Relaxed surfaces of Zn2MgBe3S6 (Pna21)

Miller indices refer to the conventional cell with roughly a = 18.9 Å, b = 7.3 Å, c = 6.0 Å. A slab's termination, or an adsorbate's site, needn't be the most stable one. Unless it was free, the lattice is the bulk crystal's, which may come from another functional.

A (010) slab (24 Be, 8 Mg, 48 S and 16 Zn atoms), relaxed in r2SCAN:
96
Lattice="5.984 0 0 0 18.8684 0 0 0 27.4797" pbc="T T F"
S 3.647 13.266 7.034
S 3.482 6.838 7.07
S 3.628 0.557 7.194
S 0.923 9.181 7.342
S 0.902 2.742 7.39
S 0.913 15.395 7.374
Mg 5.796 7.105 7.532
Be 2.8 8.601 7.737
Zn 5.772 13.478 7.71
Be 2.846 14.956 7.742
Zn 5.775 0.83 7.777
Be 2.834 2.313 7.752
S 3.892 3.603 8.933
S 3.906 9.749 9.034
Mg 3.033 12.016 9.003
Be 0.056 3.61 9.097
Zn 2.998 5.759 9.062
Be 0.072 9.896 9.098
S 3.892 16.143 9.057
Be 0.076 16.194 9.108
Zn 3.011 18.302 9.118
S 0.666 5.646 9.265
S 0.598 11.967 9.274
S 0.682 18.238 9.323
S 0.693 15.077 10.825
S 0.602 2.527 10.868
S 0.687 8.804 10.858
Be 0.023 0.48 11.03
Mg 3.047 2.611 11.005
Be 0.032 6.748 10.967
Zn 3.024 8.857 11.026
Be 0.021 13.064 10.997
Zn 3.021 15.179 11.027
S 3.889 0.343 11.113
S 3.876 6.682 11.07
S 3.878 13.016 11.096
S 0.899 5.83 12.639
S 0.892 12.172 12.7
Zn 0.027 3.681 12.822
Be 3.016 5.804 12.802
Zn 0.027 10.01 12.763
Be 3.028 12.115 12.791
Mg 0.043 16.286 12.822
S 0.903 18.542 12.756
S 3.678 10.07 12.915
Be 3.017 18.404 12.851
S 3.687 3.8 13.008
S 3.592 16.359 12.969
S 3.592 6.925 14.511
S 3.687 13.234 14.472
S 3.678 0.635 14.565
Be 3.017 8.97 14.629
Zn 0.027 0.576 14.717
Be 3.028 2.681 14.689
Mg 0.043 6.851 14.657
S 0.903 9.108 14.724
Zn 0.027 13.115 14.658
Be 3.016 15.239 14.678
S 0.892 2.738 14.779
S 0.899 15.264 14.84
S 3.878 3.582 16.383
S 3.889 9.777 16.367
Be 0.023 9.914 16.449
S 3.876 16.116 16.41
Be 0.021 3.629 16.482
Zn 3.021 5.744 16.452
Mg 3.047 12.045 16.475
Be 0.032 16.182 16.513
Zn 3.024 18.291 16.453
S 0.602 11.961 16.612
S 0.687 18.238 16.622
S 0.693 5.643 16.655
S 0.598 2.533 18.206
S 0.682 8.804 18.156
S 0.666 15.08 18.215
S 3.906 0.315 18.446
Be 0.072 0.462 18.382
S 3.892 6.709 18.422
Be 0.076 6.759 18.372
Zn 3.011 8.868 18.362
Be 0.056 13.045 18.383
Zn 2.998 15.194 18.418
Mg 3.033 2.582 18.477
S 3.892 13.037 18.547
Be 2.846 5.522 19.738
Zn 5.775 10.264 19.703
Be 2.834 11.748 19.727
Be 2.8 18.035 19.743
Zn 5.772 4.044 19.77
Mg 5.796 16.539 19.948
S 0.913 5.961 20.106
S 0.902 12.176 20.089
S 0.923 18.615 20.138
S 3.628 9.991 20.285
S 3.647 3.831 20.446
S 3.482 16.273 20.409

A (010) slab (24 Be, 8 Mg, 48 S and 16 Zn atoms), relaxed in r2SCAN:
96
Lattice="5.984 0 0 0 18.8684 0 0 0 27.5146" pbc="T T F"
S 3.889 3.637 7.032
S 3.912 9.651 7.157
S 3.9 16.062 7.164
S 0.619 5.768 7.365
S 0.518 11.957 7.359
S 0.628 18.271 7.406
Mg 2.874 11.726 7.545
Be 5.735 3.97 7.721
Zn 2.813 5.477 7.711
Be 5.747 10.128 7.787
Be 5.777 16.461 7.751
Zn 2.807 17.917 7.762
S 0.588 2.557 8.998
Mg 3.049 2.603 9.039
S 0.705 15.064 8.953
Be 0.024 0.474 9.11
Be 0.039 6.759 9.11
S 0.688 8.818 9.095
Zn 3.047 8.873 9.143
Be 0.026 13.023 9.092
Zn 3.055 15.17 9.131
S 3.888 0.354 9.3
S 3.883 6.709 9.33
S 3.884 13.014 9.311
S 0.9 5.832 10.821
S 0.894 12.184 10.867
S 0.901 18.552 10.891
Zn 0.027 3.684 11.007
Be 3.017 5.793 11.028
Zn 0.031 10.022 11.019
Be 3.03 12.107 11.011
Mg 0.069 16.273 11
Be 3.019 18.405 11.048
S 3.675 3.768 11.121
S 3.676 10.062 11.11
S 3.602 16.349 11.123
S 3.678 0.629 12.749
S 3.593 6.911 12.73
S 3.688 13.228 12.676
Be 3.034 2.675 12.816
Mg 0.046 6.846 12.838
Be 3.023 8.958 12.819
Zn 0.03 13.115 12.828
Be 3.025 15.236 12.839
Zn 0.03 0.576 12.857
S 0.899 2.738 12.955
S 0.911 9.101 12.958
S 0.91 15.263 13.021
S 3.902 3.606 14.494
S 3.903 9.767 14.557
S 3.891 16.131 14.56
Be 0.033 3.632 14.675
Zn 3.022 5.753 14.687
Be 0.031 9.911 14.696
Mg 3.038 12.022 14.677
Be 0.042 16.193 14.698
Zn 3.022 18.292 14.658
S 0.696 5.64 14.839
S 0.601 11.957 14.784
S 0.686 18.239 14.766
S 0.61 2.519 16.392
S 0.684 8.807 16.405
S 0.683 15.1 16.393
Be 0.027 0.463 16.466
Mg 3.061 2.596 16.515
Be 0.038 6.761 16.504
Zn 3.023 8.847 16.496
Be 0.025 13.075 16.486
Zn 3.019 15.185 16.508
S 3.893 0.317 16.624
S 3.886 6.685 16.648
S 3.892 13.036 16.694
S 0.892 5.855 18.204
S 0.891 12.159 18.185
S 0.896 18.515 18.214
Zn 0.063 3.699 18.383
Be 3.018 5.845 18.423
Zn 0.055 9.996 18.372
S 3.68 10.05 18.42
Be 3.031 12.11 18.405
Be 3.016 18.395 18.404
Mg 0.057 16.265 18.476
S 3.58 16.311 18.517
S 3.697 3.804 18.562
Be 2.755 8.741 19.728
Zn 5.799 0.951 19.752
Be 2.785 2.408 19.764
Zn 5.805 13.391 19.804
Be 2.743 14.898 19.793
Mg 5.866 7.142 19.97
S 3.62 0.597 20.108
S 3.611 13.1 20.15
S 3.51 6.912 20.155
S 0.908 2.806 20.35
S 0.92 9.217 20.358
S 0.897 15.231 20.483

A (100) slab (12 Be, 4 Mg, 24 S and 8 Zn atoms), relaxed in r2SCAN:
48
Lattice="5.984 0 0 0 7.344 0 0 0 31.3346" pbc="T T F"
S 3.578 6.274 7.076
S 3.857 2.937 7.24
Zn 5.679 6.381 7.718
Be 5.726 2.823 7.811
S 0.876 4.481 8.21
Be 3.086 4.604 8.196
Mg 3.059 0.936 8.262
S 0.597 1.053 8.428
S 3.668 4.689 10.32
Zn 0.015 4.562 10.427
Be 0.011 0.929 10.501
S 3.884 0.809 10.586
S 0.904 6.533 11.285
Be 3.029 6.408 11.409
Zn 3.034 2.772 11.511
S 0.689 2.639 11.586
S 3.591 6.296 13.458
Mg 0.038 6.427 13.541
Be 0.038 2.744 13.635
S 3.889 2.864 13.683
Zn 3.021 0.906 14.626
S 0.904 4.416 14.557
Be 3.02 4.582 14.576
S 0.696 1.072 14.749
S 3.688 4.744 16.586
Zn 0.029 4.578 16.709
S 3.896 0.744 16.778
Be 0.028 0.91 16.759
Be 3.03 6.416 17.699
S 0.897 6.536 17.651
Mg 3.03 2.755 17.793
S 0.599 2.624 17.876
S 3.681 6.311 19.748
Zn 0.042 6.444 19.824
Be 0.037 2.736 19.926
S 3.896 2.861 20.049
S 0.892 4.481 20.749
Be 3.003 4.601 20.833
Zn 3.007 0.89 20.907
S 0.676 1.017 21.014
S 3.589 4.725 22.907
S 3.868 0.809 23.124
Be 0.094 0.932 23.139
Mg 0.067 4.608 23.072
Be 2.734 6.495 23.523
Zn 2.687 2.709 23.617
S 0.865 6.609 24.095
S 0.586 2.602 24.258

A (310) slab (36 Be, 12 Mg, 72 S and 24 Zn atoms), relaxed in r2SCAN with the first 64 atoms held:
144
Lattice="5.984 0 0 0 29.0072 0 0 0 29.1789" pbc="T T F"
S 3.867 2.383 11.407
Be 3.002 6.618 11.937
Be 2.988 16.274 11.935
S 0.875 16.464 11.901
S 0.866 6.748 11.969
Be 2.987 25.951 11.963
S 0.872 26.093 12.049
S 3.864 8.492 12.317
Be 5.979 8.634 12.403
Be 5.98 18.311 12.431
S 3.858 27.837 12.396
Be 0.01 27.967 12.429
S 3.867 18.121 12.465
S 0.875 3.195 12.958
S 0.872 12.724 13.021
S 0.866 22.473 13.015
Be 2.987 12.831 13.148
Be 3.002 22.525 13.139
Be 2.988 3.19 13.151
S 3.646 5.211 13.428
S 3.562 14.858 13.409
S 3.655 24.522 13.384
Mg 0.011 14.918 13.544
Zn 5.982 5.276 13.554
Zn 5.98 24.573 13.577
S 0.57 9.204 14.366
Mg 3.003 9.347 14.404
S 0.654 18.895 14.384
Zn 2.99 19.03 14.43
S 0.663 28.517 14.364
Zn 2.988 28.716 14.385
Mg 0.011 1.809 14.739
Zn 5.982 21.133 14.713
S 3.562 1.952 14.777
Zn 5.98 11.447 14.758
S 3.655 11.646 14.778
S 3.646 21.268 14.758
Zn 2.99 5.88 15.589
Zn 2.988 15.59 15.565
Mg 3.003 25.245 15.599
S 0.654 5.945 15.715
S 0.57 25.305 15.734
S 0.663 15.641 15.759
Be 5.98 7.965 15.992
Be 0.01 17.638 16.004
Be 5.979 27.333 15.995
S 3.858 17.691 16.128
S 3.864 27.439 16.122
S 3.867 7.961 16.184
Be 2.987 2.522 16.74
Be 3.002 12.196 16.714
S 0.866 12.326 16.747
Be 2.988 21.852 16.712
S 0.875 22.042 16.678
S 0.872 2.664 16.826
S 3.864 14.07 17.094
S 3.858 4.408 17.173
Be 0.01 4.538 17.206
Be 5.979 14.212 17.18
S 3.867 23.699 17.242
Be 5.98 23.889 17.208
S 0.875 8.773 17.735
S 0.872 18.302 17.798
S 0.866 28.051 17.792
S 0.871 1.141 7.167
S 3.873 2.881 7.456
Be 2.808 1.204 7.678
Be 5.79 2.612 7.992
S 0.898 7.097 8.137
S 0.859 26.576 8.096
S 0.878 16.839 8.183
S 3.63 18.897 8.53
S 3.471 9.383 8.565
Zn 0.067 28.628 8.706
S 3.657 28.626 8.706
Be 2.727 7.527 8.819
Be 2.753 17.123 8.81
Be 2.663 26.835 8.803
Mg 5.798 9.049 8.921
Zn 5.774 18.571 9.109
Mg 3.038 3.769 9.528
S 0.596 13.248 9.543
S 0.602 22.858 9.48
S 0.573 3.629 9.611
Zn 0.035 5.914 9.906
Zn 0.07 15.475 9.864
Mg 0.069 25.185 9.874
S 3.662 6.085 9.986
S 3.673 15.675 9.988
Zn 2.687 23.292 10.044
S 3.584 25.403 9.977
Zn 2.715 13.602 10.075
Zn 2.983 9.997 10.741
Mg 3.017 19.646 10.735
Zn 2.966 0.327 10.878
S 0.642 0.359 10.937
S 0.647 10.063 10.959
S 0.575 19.73 10.955
Be 0 2.376 11.236
Be 0.029 12.096 11.188
Be 0.022 21.804 11.162
S 3.858 12.101 11.341
S 3.867 21.848 11.331
Be 2.992 8.776 17.908
Be 3.002 28.131 17.895
Be 3.012 18.356 17.978
S 3.635 1.122 18.218
S 3.633 10.795 18.205
S 3.568 20.429 18.186
Zn 5.963 1.122 18.296
Zn 5.957 10.829 18.265
Mg 0.03 20.509 18.404
Zn 5.675 16.867 19.097
S 0.664 24.491 19.146
S 0.668 5.071 19.157
Zn 3.024 5.212 19.235
S 0.59 14.757 19.167
Mg 3.058 14.975 19.271
Zn 3.019 24.583 19.266
S 3.558 7.514 19.528
S 3.651 26.841 19.484
Mg 0.036 7.392 19.613
Zn 0.017 26.716 19.553
S 3.591 17.304 19.661
Zn 2.787 21.566 20.049
Be 5.681 3.701 20.341
Be 5.654 13.325 20.341
Be 5.767 23.035 20.333
S 0.664 11.534 20.438
Zn 3.058 11.532 20.436
S 0.579 1.844 20.502
Mg 3.066 1.89 20.534
S 0.64 21.247 20.614
S 3.881 4.087 21.033
S 3.849 13.584 21.047
S 3.883 23.303 20.969
Be 2.796 8.536 21.146
Be 2.833 27.798 21.112
Be 5.764 0.184 21.464
Be 5.799 9.948 21.465
S 0.882 27.508 21.531
S 0.879 8.27 21.685
S 3.861 10.009 21.971
S 3.86 0.203 22.071

A (210) slab (24 Be, 8 Mg, 48 S and 16 Zn atoms), relaxed in r2SCAN with the first 38 atoms held:
96
Lattice="5.984 0 0 0 23.9113 0 0 0 26.4337" pbc="T T F"
S 0.872 2.8 11.013
Be 5.979 12.009 11.051
Be 2.987 2.88 11.159
S 3.864 12.089 11.197
S 3.867 8.2 11.547
Be 5.98 8.393 11.551
S 0.57 22.994 11.628
Mg 3.003 23.126 11.694
S 3.562 4.814 11.82
Mg 0.011 4.846 11.964
Zn 2.99 19.493 12.162
S 0.654 19.531 12.299
Zn 5.98 1.203 12.46
S 3.655 1.394 12.52
Be 2.987 15.972 12.62
S 0.872 16.094 12.732
S 0.866 12.354 12.955
Be 5.98 21.456 12.974
Be 3.002 12.38 13.087
S 3.867 21.413 13.162
S 3.858 17.734 13.421
Be 0.01 17.855 13.479
S 0.654 8.575 13.582
Zn 2.99 8.698 13.654
S 3.655 14.288 13.726
Zn 5.98 14.299 13.926
Zn 2.988 5.101 14.079
S 0.663 5.112 14.279
Zn 5.982 10.702 14.352
S 3.646 10.825 14.423
Be 3.002 1.545 14.527
S 0.866 1.667 14.585
S 0.875 21.899 14.844
Be 0.01 7.02 14.918
Be 2.988 21.856 15.031
S 3.858 7.046 15.05
S 3.864 3.306 15.273
Be 5.979 3.428 15.386
S 0.873 7.792 7.105
S 0.582 4.002 7.719
Be 2.745 7.947 7.782
S 3.619 9.746 7.856
S 0.551 0.579 8.332
Zn 2.687 4.269 8.312
Zn 5.761 9.301 8.348
Zn 0.06 6.111 8.472
Zn 2.709 0.621 8.739
S 3.666 6.3 8.656
S 0.828 21.08 8.741
S 0.835 17.385 8.973
Be 0.057 2.475 9.061
S 3.855 2.533 9.235
Be 2.733 20.982 9.22
S 3.849 22.677 9.411
Be 0.05 22.84 9.528
S 0.588 13.414 9.613
Be 2.649 17.479 9.687
S 3.651 19.268 9.911
Zn 0.074 19.306 9.977
Mg 3.016 10.046 10.167
Zn 2.678 13.757 10.213
S 0.571 10.065 10.395
Mg 0.059 15.637 10.414
S 3.573 15.844 10.555
Be 2.977 6.506 10.7
S 0.868 6.682 10.665
S 0.659 18.007 15.497
Zn 3.012 18.114 15.599
S 3.633 23.782 15.708
Zn 5.958 23.809 15.772
Mg 3.075 14.57 16.147
S 0.589 14.601 16.192
Be 5.67 16.444 16.387
Mg 0.034 20.186 16.41
S 3.555 20.302 16.359
Be 3.065 10.991 16.511
S 0.88 11.202 16.481
S 0.873 7.311 16.836
Be 5.717 12.844 16.821
Be 3.044 7.408 17.018
S 3.858 16.631 17.113
S 0.593 3.561 17.44
S 3.856 12.696 17.411
Mg 5.779 9.338 17.517
Mg 3.059 3.768 17.585
S 3.453 9.332 17.71
Zn 5.661 5.632 17.785
S 0.662 0.152 18.045
Zn 3.056 0.155 18.04
Be 2.791 20.987 18.147
Be 5.652 1.928 18.303
S 3.589 5.966 18.426
S 0.874 20.617 18.62
Be 5.796 22.308 18.738
S 3.848 2.043 19.047
S 3.857 22.266 19.246

A (110) slab (24 Be, 8 Mg, 48 S and 16 Zn atoms), relaxed in r2SCAN with the first 39 atoms held:
96
Lattice="5.984 0 0 0 20.2472 0 0 0 28.31" pbc="T T F"
S 3.867 1.34 11.538
Be 2.988 10.675 11.715
S 0.875 10.858 11.774
Zn 5.98 5.087 11.926
S 3.655 5.253 12.038
S 3.562 8.73 12.346
Mg 3.003 14.192 12.335
Mg 0.011 8.719 12.493
S 0.57 14.181 12.482
S 0.663 17.658 12.79
Zn 2.988 17.824 12.902
S 3.867 12.053 13.054
Be 5.98 12.236 13.113
S 0.875 1.324 13.289
Be 2.988 1.229 13.457
Be 5.979 15.845 13.669
S 3.864 15.879 13.831
Be 3.002 4.824 14.004
S 0.866 4.923 14.094
Mg 0.011 19.509 14.205
S 3.562 19.617 14.306
Zn 2.988 8.359 14.593
S 3.646 2.88 14.654
Zn 5.982 2.878 14.796
S 0.663 8.312 14.787
S 0.654 11.83 15.111
S 3.864 6.297 15.223
Zn 2.99 11.927 15.215
Be 5.979 6.382 15.366
S 0.866 15.63 15.592
Be 3.002 15.617 15.726
Be 0.01 9.957 15.946
S 3.858 9.945 16.08
Be 2.987 19.193 16.306
S 0.872 19.278 16.449
Zn 5.982 13.648 16.457
S 3.646 13.745 16.56
Zn 2.99 2.45 16.875
S 3.655 17.263 16.884
S 0.848 2.283 7.203
Be 2.77 2.019 7.691
S 3.591 0.189 7.823
S 0.546 5.704 7.771
Zn 2.702 5.627 8.195
S 0.565 9.165 8.207
Zn 5.747 0.637 8.263
S 3.842 3.662 8.301
Be 0.041 3.786 8.435
S 0.835 12.971 8.684
Zn 2.674 9.235 8.832
Be 0.043 7.304 9.03
S 3.842 7.313 9.232
Be 2.685 12.891 9.33
Zn 0.057 10.986 9.538
S 0.846 16.643 9.466
S 3.658 11.107 9.721
Be 2.759 16.426 9.92
S 3.665 14.581 9.981
Zn 2.968 20.021 10.004
Zn 0.078 14.576 10.15
S 0.64 20.021 10.216
S 0.563 3.314 10.503
Mg 3.012 3.394 10.622
S 3.849 17.962 10.718
Be 0.035 18.017 10.779
S 0.859 7.023 10.989
Be 2.967 7.064 11.185
Be 5.983 1.45 11.388
S 0.65 2.446 17.014
Zn 5.967 17.232 17.005
S 0.583 5.936 17.34
Mg 3.014 6.168 17.542
S 3.841 0.403 17.594
Be 5.977 0.513 17.649
S 0.881 9.7 17.869
Be 3.05 9.739 18.076
Be 0.021 4.088 18.26
Zn 5.693 7.803 18.308
S 3.858 4.024 18.373
Be 3.067 13.314 18.61
S 0.882 13.53 18.637
S 3.615 7.957 19.023
Mg 5.785 11.448 19.098
S 3.459 11.383 19.286
Mg 3.062 16.839 19.272
S 0.577 16.878 19.291
Be 5.714 15.016 19.418
S 0.64 0.086 19.65
Zn 3.02 0.172 19.839
Be 2.747 3.394 19.987
S 3.859 14.689 19.957
Be 5.644 18.571 20.024
S 0.866 4.071 20.153
Mg 5.718 2.077 20.709
S 3.846 18.518 20.798
S 3.415 1.99 21.242

A (320) slab (48 Be, 16 Mg, 96 S and 32 Zn atoms), relaxed in r2SCAN:
192
Lattice="5.984 0 0 0 43.6974 0 0 0 25.2726" pbc="T T F"
S 0.878 14.655 7.016
S 0.903 43.477 7.006
S 0.631 10.614 7.08
S 0.903 3.765 7.196
S 0.879 29.041 7.208
S 0.469 39.708 7.169
S 0.493 7.157 7.337
S 0.861 18.331 7.336
S 0.6 25.242 7.329
S 0.575 21.764 7.416
S 0.883 32.792 7.384
Mg 2.822 7.118 7.541
S 0.607 36.222 7.502
Mg 2.754 39.88 7.641
Be 2.757 3.529 7.794
Zn 2.701 10.87 7.777
Be 2.679 14.635 7.776
Be 2.761 18.157 7.822
Be 2.696 43.603 7.782
Zn 2.731 21.748 7.851
Be 2.722 29.065 7.885
Be 2.78 32.633 7.892
Zn 2.705 25.408 7.957
Zn 2.754 36.162 7.965
Mg 0.104 1.723 8.17
S 3.602 1.706 8.219
Mg 0.082 12.705 8.155
S 3.874 19.815 8.247
S 3.903 5.13 8.327
Be 0.104 5.343 8.299
Be 0.079 8.98 8.268
Zn 0.09 16.397 8.288
S 3.672 16.369 8.294
S 3.702 30.836 8.253
Zn 0.087 41.719 8.252
S 3.607 12.89 8.393
Be 0.076 19.959 8.359
Be 0.075 23.53 8.418
Zn 0.084 27.235 8.377
Zn 0.117 30.868 8.376
S 3.898 34.26 8.446
Be 0.113 34.41 8.439
Be 0.065 38.057 8.386
S 3.892 9.058 8.468
S 3.695 41.938 8.453
S 3.877 23.565 8.631
S 3.69 27.379 8.581
S 3.891 38.012 8.629
S 0.9 9.071 10.267
S 0.701 5.24 10.392
Be 3.029 9.075 10.417
S 0.901 23.552 10.395
S 0.913 38.267 10.355
Zn 3.017 1.712 10.544
Zn 3.029 5.363 10.517
Be 3.011 12.729 10.469
S 0.893 12.83 10.504
S 0.606 19.818 10.458
S 0.712 34.292 10.509
Be 3.026 41.822 10.494
S 0.896 41.939 10.51
S 0.69 1.702 10.594
S 0.68 16.289 10.627
Zn 3.006 16.267 10.588
Mg 3.05 19.923 10.58
Be 3.008 23.624 10.602
Be 3.012 27.269 10.643
S 0.907 27.442 10.613
Mg 3.061 30.825 10.65
Be 3.017 38.206 10.565
S 0.618 30.835 10.735
Zn 3.028 34.479 10.667
S 3.689 10.895 11.287
Zn 0.051 7.24 11.415
S 3.685 40.022 11.448
S 3.906 43.474 11.441
Be 0.07 3.519 11.49
S 3.697 7.366 11.527
Zn 0.042 10.887 11.453
S 3.895 14.337 11.505
Be 0.053 14.46 11.537
S 3.596 25.435 11.529
Be 0.047 43.593 11.515
Be 0.05 18.094 11.564
Zn 0.041 21.774 11.595
Mg 0.053 25.438 11.641
Mg 0.066 36.368 11.567
Zn 0.042 40.05 11.559
S 3.915 3.542 11.664
S 3.696 21.964 11.715
S 3.916 28.838 11.7
Be 0.052 29.024 11.694
Be 0.065 32.649 11.664
S 3.613 36.497 11.697
S 3.918 18.029 11.785
S 3.928 32.722 11.861
S 0.936 3.57 13.412
S 0.926 18.262 13.487
Be 3.057 3.643 13.608
Be 3.044 7.268 13.579
S 0.924 7.454 13.573
Mg 3.045 10.854 13.631
S 0.704 14.328 13.558
S 0.923 32.75 13.609
S 0.621 43.492 13.576
S 0.604 10.857 13.744
Zn 3.033 14.518 13.677
Be 3.042 18.198 13.709
Be 3.045 21.832 13.736
S 0.705 28.925 13.745
Zn 3.034 39.94 13.714
Mg 3.058 43.621 13.705
S 0.903 21.955 13.767
Zn 3.034 25.405 13.819
Be 3.062 32.773 13.782
Be 3.039 36.396 13.757
S 0.914 36.515 13.832
S 0.693 39.967 13.825
Zn 3.043 29.052 13.858
S 0.697 25.396 13.986
S 3.61 5.457 14.537
Zn 0.036 1.813 14.606
Mg 0.069 5.467 14.623
Be 0.02 9.022 14.629
S 3.672 20.003 14.646
S 3.899 8.85 14.66
Be 0.017 12.668 14.671
Mg 0.058 16.369 14.692
Zn 0.014 20.025 14.685
Zn 0.025 34.58 14.728
S 3.682 34.59 14.678
Be 0.025 41.783 14.707
S 3.704 2 14.764
S 3.598 16.473 14.815
S 3.885 23.462 14.768
Be 0.019 23.563 14.804
Zn 0.037 30.929 14.755
S 3.888 38.05 14.763
Be 0.034 38.167 14.779
S 3.893 12.74 14.877
Be 0.037 27.217 14.856
S 3.693 31.052 14.881
S 3.905 41.722 14.918
S 3.892 27.221 15.005
S 0.885 12.726 16.642
S 0.899 41.977 16.644
S 0.698 8.913 16.692
Be 3.105 1.882 16.833
S 0.906 2.032 16.827
S 0.9 27.234 16.805
S 0.703 38.052 16.82
Zn 3.109 5.424 16.897
Zn 3.076 9.057 16.895
Be 3.067 12.762 16.854
Be 3.068 16.333 16.914
S 0.615 23.402 16.879
S 0.911 31.162 16.946
Be 3.057 41.932 16.887
S 0.71 5.456 17.019
S 0.882 16.477 17.026
S 0.68 19.923 16.979
Zn 3.082 19.895 16.984
Be 3.071 27.312 17.005
Be 3.096 30.949 16.974
Zn 3.079 38.27 17.02
Mg 3.074 23.587 17.117
S 0.61 34.586 17.054
Mg 3.096 34.569 17.103
Zn 5.746 0.129 17.307
Zn 5.697 10.884 17.316
Be 5.772 3.659 17.381
Be 5.714 7.226 17.388
Zn 5.723 14.544 17.422
Be 5.753 18.135 17.45
Be 5.671 21.657 17.496
Zn 5.693 25.422 17.495
Be 5.749 32.763 17.478
Be 5.688 36.386 17.491
Mg 5.746 40.11 17.631
Mg 5.814 29.174 17.731
S 3.599 0.069 17.771
S 3.874 3.5 17.889
S 3.592 11.05 17.944
S 3.567 14.527 17.857
S 3.853 17.961 17.937
S 3.485 29.135 17.936
S 3.871 7.251 18.065
S 3.895 32.527 18.077
S 3.461 40.281 18.104
S 3.623 25.678 18.193
S 3.87 21.637 18.256
S 3.895 36.512 18.266
